Relaxed structures: F-43m ZnTe(111)B on R-3m Bi2Te2S(0001)

4 cells of ZnTe(111)B on 4 of Bi2Te2S(0001), with [1-10] along [1-210]; the film is strained by −1.0% and −1.0% in the plane and +0.7% along its normal. The learned potential PET-MAD placed the film on the substrate, for up to three pairs of terminations. DFT then relaxed up to 6 Å on each side of the interface, with the rest of the substrate held and the rest of the film rigid, and the same atoms of each slab alone.

The interface (24 Bi, 12 S, 52 Te and 28 Zn atoms), relaxed in r2SCAN+rVV10:
116
Lattice="8.5184 0 0 -4.2592 7.3771 0 0 0 67.2" pbc="T T F"
Te 0.006 0.003 7.44
Te 4.265 0.003 7.44
Te -2.124 3.692 7.44
Te 2.136 3.692 7.44
Bi 2.135 1.235 9.212
Bi 6.394 1.235 9.212
Bi 0.005 4.924 9.212
Bi 4.264 4.924 9.212
S 0.005 2.462 10.954
S 4.264 2.462 10.954
S -2.125 6.15 10.954
S 2.134 6.15 10.954
Bi 0 0 12.678
Bi 4.259 0 12.678
Bi -2.13 3.689 12.678
Bi 2.13 3.689 12.678
Te 2.13 1.23 14.455
Te 6.389 1.23 14.455
Te 0 4.918 14.455
Te 4.259 4.918 14.455
Te 0 2.459 17.635
Te 4.259 2.459 17.635
Te -2.13 6.148 17.635
Te 2.13 6.148 17.635
Bi 0 0 19.412
Bi 4.259 0 19.412
Bi -2.13 3.689 19.412
Bi 2.13 3.689 19.412
S 2.13 1.23 21.142
S 6.389 1.23 21.142
S 0 4.918 21.142
S 4.259 4.918 21.142
Bi 0 2.459 22.872
Bi 4.259 2.459 22.872
Bi -2.13 6.148 22.872
Bi 2.13 6.148 22.872
Te 0 0 24.649
Te 4.259 0 24.649
Te -2.13 3.689 24.649
Te 2.13 3.689 24.649
Te 2.13 1.23 27.828
Te 6.389 1.23 27.828
Te 0 4.918 27.828
Te 4.259 4.918 27.828
Bi 0 2.459 29.605
Bi 4.259 2.459 29.605
Bi -2.13 6.148 29.605
Bi 2.13 6.148 29.605
S 4.256 0.007 31.328
S 2.129 3.685 31.324
S 6.378 3.682 31.328
S 8.508 0 31.355
Bi 2.046 1.18 33.054
Bi 6.461 1.181 33.052
Bi -0.004 4.914 33.113
Bi 4.255 5.007 33.052
Te 4.246 2.461 34.668
Te -0.009 2.459 34.889
Te -2.139 6.147 34.891
Te 2.121 6.146 34.888
Zn 4.213 2.465 37.24
Te 8.472 0.009 38.148
Te 4.216 0.038 38.413
Te 2.116 3.677 38.423
Te 6.315 3.68 38.414
Zn -0.05 2.329 39.289
Zn -2.301 6.228 39.289
Zn 2.204 6.226 39.289
Zn 4.217 2.464 39.705
Te -0.039 2.455 41.956
Te -2.171 6.15 41.954
Te 2.095 6.15 41.956
Te 4.221 2.459 42.2
Zn 2.09 1.231 42.912
Zn 6.349 1.231 42.912
Zn -0.04 4.919 42.912
Zn 4.219 4.919 42.912
Te 2.09 1.23 45.546
Te 6.349 1.23 45.546
Te -0.04 4.919 45.546
Te 4.219 4.919 45.546
Zn 4.219 0.001 46.45
Zn 8.479 0.001 46.45
Zn 2.09 3.69 46.45
Zn 6.349 3.69 46.45
Te 4.219 0.001 49.085
Te 8.479 0.001 49.085
Te 2.09 3.69 49.085
Te 6.349 3.69 49.085
Zn -0.04 2.46 49.989
Zn 4.219 2.46 49.989
Zn -2.169 6.149 49.989
Zn 2.09 6.149 49.989
Te -0.04 2.46 52.624
Te 4.219 2.46 52.624
Te -2.169 6.149 52.624
Te 2.09 6.149 52.624
Zn 2.09 1.231 53.528
Zn 6.349 1.231 53.528
Zn -0.04 4.919 53.528
Zn 4.219 4.919 53.528
Te 2.098 1.237 56.147
Te 6.343 1.238 56.147
Te 4.22 4.915 56.147
Te -0.039 4.922 56.179
Zn 8.481 0.005 57.012
Zn 4.222 0.015 57.101
Zn 2.101 3.688 57.101
Zn 6.341 3.689 57.103
Te 8.481 0.005 59.682
Te 4.218 0.263 59.744
Te 2.309 3.566 59.746
Te 6.121 3.564 59.747
Zn -0.045 2.648 59.776
Zn -2.009 6.058 59.78
Zn 1.933 6.064 59.779

The strained slab of F-43m ZnTe(111)B alone (28 Te and 28 Zn atoms), relaxed in r2SCAN+rVV10:
56
Lattice="8.5184 0 0 -4.2592 7.3771 0 0 0 35.84" pbc="T T F"
Zn 4.205 2.466 6.679
Te 8.463 0.009 7.458
Te 4.208 0.064 7.786
Te 2.129 3.666 7.801
Te 6.287 3.668 7.784
Zn -0.058 2.297 8.627
Zn -2.336 6.245 8.628
Zn 2.222 6.243 8.627
Zn 4.211 2.467 9.13
Te -0.044 2.457 11.307
Te -2.174 6.148 11.305
Te 2.088 6.148 11.307
Te 4.216 2.458 11.608
Zn 2.086 1.229 12.277
Zn 6.345 1.229 12.277
Zn -0.044 4.918 12.277
Zn 4.215 4.918 12.277
Te 2.086 1.229 14.911
Te 6.345 1.229 14.911
Te -0.044 4.918 14.911
Te 4.215 4.918 14.911
Zn 4.215 0 15.815
Zn 8.474 0 15.815
Zn 2.086 3.688 15.815
Zn 6.345 3.688 15.815
Te 4.215 0 18.45
Te 8.474 0 18.45
Te 2.086 3.688 18.45
Te 6.345 3.688 18.45
Zn -0.044 2.459 19.354
Zn 4.215 2.459 19.354
Zn -2.174 6.147 19.354
Zn 2.086 6.147 19.354
Te -0.044 2.459 21.988
Te 4.215 2.459 21.988
Te -2.173 6.147 21.988
Te 2.086 6.147 21.988
Zn 2.086 1.229 22.893
Zn 6.345 1.229 22.893
Zn -0.044 4.918 22.893
Zn 4.215 4.918 22.893
Te 2.093 1.236 25.511
Te 6.339 1.237 25.511
Te -0.043 4.921 25.544
Te 4.216 4.914 25.512
Zn 8.477 0.004 26.377
Zn 4.218 0.014 26.465
Zn 2.097 3.687 26.466
Zn 6.337 3.687 26.468
Te 8.477 0.004 29.047
Te 4.214 0.262 29.108
Zn -0.049 2.647 29.141
Te 2.305 3.565 29.11
Te 6.117 3.563 29.112
Zn -2.013 6.057 29.144
Zn 1.929 6.063 29.143

The interface (24 Bi, 12 S, 52 Te and 28 Zn atoms), relaxed in r2SCAN+rVV10:
116
Lattice="8.5184 0 0 -4.2592 7.3771 0 0 0 69.12" pbc="T T F"
Te 0.006 0.003 6.649
Te 4.265 0.003 6.649
Te -2.124 3.692 6.649
Te 2.136 3.692 6.649
Bi 2.135 1.235 8.421
Bi 6.394 1.235 8.421
Bi 0.005 4.924 8.421
Bi 4.264 4.924 8.421
S 0.005 2.462 10.164
S 4.264 2.462 10.164
S -2.125 6.15 10.164
S 2.134 6.15 10.164
Bi 0 0 11.888
Bi 4.259 0 11.888
Bi -2.13 3.689 11.888
Bi 2.13 3.689 11.888
Te 2.13 1.23 13.665
Te 6.389 1.23 13.665
Te 0 4.918 13.665
Te 4.259 4.918 13.665
Te 0 2.459 16.844
Te 4.259 2.459 16.844
Te -2.13 6.148 16.844
Te 2.13 6.148 16.844
Bi 0 0 18.621
Bi 4.259 0 18.621
Bi -2.13 3.689 18.621
Bi 2.13 3.689 18.621
S 2.13 1.23 20.351
S 6.389 1.23 20.351
S 0 4.918 20.351
S 4.259 4.918 20.351
Bi 0 2.459 22.081
Bi 4.259 2.459 22.081
Bi -2.13 6.148 22.081
Bi 2.13 6.148 22.081
Te 0 0 23.858
Te 4.259 0 23.858
Te -2.13 3.689 23.858
Te 2.13 3.689 23.858
Te 2.13 1.23 27.038
Te 6.389 1.23 27.038
Te 0 4.918 27.038
Te 4.259 4.918 27.038
Bi 0 2.459 28.815
Bi 4.259 2.459 28.815
Bi -2.13 6.148 28.815
Bi 2.13 6.148 28.815
S 0.017 0.013 30.542
S 4.239 0.011 30.548
S -2.131 3.689 30.529
S 2.128 3.668 30.544
Bi 2.131 1.227 32.288
Bi 6.391 1.226 32.258
Bi 0.002 4.916 32.259
Bi 4.259 4.918 32.255
Te -0.029 2.474 34.041
Te 4.28 2.475 34.036
Te -2.133 6.121 34.039
Te 2.124 6.15 34.025
Te 0.065 0.039 37.181
Te 4.201 0.044 37.185
Te 2.136 3.629 37.182
Zn 6.395 0.676 38.342
Zn 2.133 1.238 38.293
Zn 0.491 5.206 38.344
Zn 3.779 5.206 38.347
Te 2.135 1.239 40.915
Te 6.395 1.259 40.898
Te -0.011 4.918 40.9
Te 4.282 4.918 40.901
Zn 0.028 2.456 41.799
Zn 4.247 2.455 41.799
Zn -2.121 6.179 41.799
Zn 2.137 6.157 41.802
Te 0.001 2.472 44.437
Te 4.26 2.472 44.437
Te -2.128 6.16 44.437
Te 2.131 6.16 44.437
Zn 0.001 0.013 45.341
Zn 4.26 0.013 45.341
Zn -2.128 3.701 45.341
Zn 2.131 3.701 45.341
Te 0.001 0.013 47.976
Te 4.26 0.013 47.976
Te -2.128 3.701 47.976
Te 2.131 3.701 47.976
Zn 2.131 1.242 48.88
Zn 6.39 1.242 48.88
Zn 0.001 4.931 48.88
Zn 4.26 4.931 48.88
Te 2.131 1.242 51.514
Te 6.39 1.242 51.514
Te 0.001 4.931 51.514
Te 4.26 4.931 51.514
Zn 0.001 2.472 52.419
Zn 4.26 2.472 52.419
Zn -2.128 6.16 52.419
Zn 2.131 6.16 52.419
Te 0.001 2.472 55.053
Te 4.26 2.472 55.053
Te -2.128 6.16 55.053
Te 2.131 6.16 55.053
Zn 0.002 0.004 55.932
Zn 4.261 0.015 55.901
Zn -2.137 3.708 55.925
Zn 2.138 3.707 55.909
Te 4.272 0.024 58.627
Te 2.28 3.791 58.573
Te 6.251 3.795 58.614
Te 4.269 7.216 58.63
Zn 2.05 1.303 58.878
Zn 6.493 1.303 58.883
Zn 0.013 4.836 58.869
Zn 4.254 4.92 60.137
Te 4.014 4.724 62.513

The strained slab of F-43m ZnTe(111)B alone (28 Te and 28 Zn atoms), relaxed in r2SCAN+rVV10:
56
Lattice="8.5184 0 0 -4.2592 7.3771 0 0 0 38.4" pbc="T T F"
Te 0.075 0.044 6.53
Te 4.209 0.052 6.529
Te 2.147 3.636 6.529
Zn 6.403 0.672 7.698
Zn 2.143 1.246 7.655
Zn 0.508 5.218 7.699
Zn 3.78 5.217 7.706
Te 2.139 1.243 10.277
Te 6.397 1.26 10.255
Te -0.006 4.923 10.254
Te 4.283 4.924 10.26
Zn 0.03 2.46 11.161
Zn 4.251 2.46 11.161
Zn -2.117 6.182 11.161
Zn 2.139 6.16 11.167
Te 0.006 2.471 13.797
Te 4.266 2.471 13.797
Te -2.123 6.159 13.797
Te 2.136 6.159 13.797
Zn 0.006 0.012 14.701
Zn 4.266 0.012 14.701
Zn -2.123 3.7 14.701
Zn 2.136 3.7 14.701
Te 0.006 0.012 17.335
Te 4.266 0.012 17.335
Te -2.123 3.7 17.335
Te 2.136 3.7 17.335
Zn 2.136 1.241 18.24
Zn 6.395 1.241 18.24
Zn 0.006 4.93 18.24
Zn 4.266 4.93 18.24
Te 2.136 1.241 20.874
Te 6.395 1.241 20.874
Te 0.006 4.93 20.874
Te 4.266 4.93 20.874
Zn 0.006 2.471 21.779
Zn 4.266 2.471 21.779
Zn -2.123 6.159 21.779
Zn 2.136 6.159 21.779
Te 0.006 2.471 24.413
Te 4.266 2.471 24.413
Te -2.123 6.159 24.413
Te 2.136 6.159 24.413
Zn 0.007 0.003 25.292
Zn 4.266 0.014 25.261
Zn -2.131 3.706 25.285
Zn 2.143 3.706 25.269
Te 2.285 3.79 27.933
Te 4.277 0.023 27.986
Te 6.256 3.794 27.974
Te 4.274 7.214 27.989
Zn 2.055 1.302 28.238
Zn 6.498 1.302 28.243
Zn 0.018 4.835 28.229
Zn 4.26 4.919 29.496
Te 4.019 4.723 31.873
